Relaxed crystal structures

Hf2MnIr (Fm-3m), relaxed in PBEsol:
{"group": "Fm-3m", "cell": {"a": 6.363}, "sites": [["Hf", "8c", 0.25, 0.25, 0.25], ["Mn", "4a", 0, 0, 0], ["Ir", "4b", 0.5, 0.5, 0.5]]}

Hf2MoPd (P4/mmm), relaxed in r2SCAN:
{"group": "P4/mmm", "cell": {"a": 3.324, "c": 6.538}, "sites": [["Hf", "2g", 0, 0, 0.241], ["Mo", "1c", 0.5, 0.5, 0], ["Pd", "1d", 0.5, 0.5, 0.5]]}

Hf2MoPd (Fm-3m), relaxed in r2SCAN:
{"group": "Fm-3m", "cell": {"a": 6.584}, "sites": [["Hf", "8c", 0.25, 0.25, 0.25], ["Mo", "4a", 0, 0, 0], ["Pd", "4b", 0.5, 0.5, 0.5]]}

Hf2TcPd (Fm-3m), relaxed in r2SCAN:
{"group": "Fm-3m", "cell": {"a": 6.547}, "sites": [["Hf", "8c", 0.25, 0.25, 0.25], ["Tc", "4a", 0, 0, 0], ["Pd", "4b", 0.5, 0.5, 0.5]]}
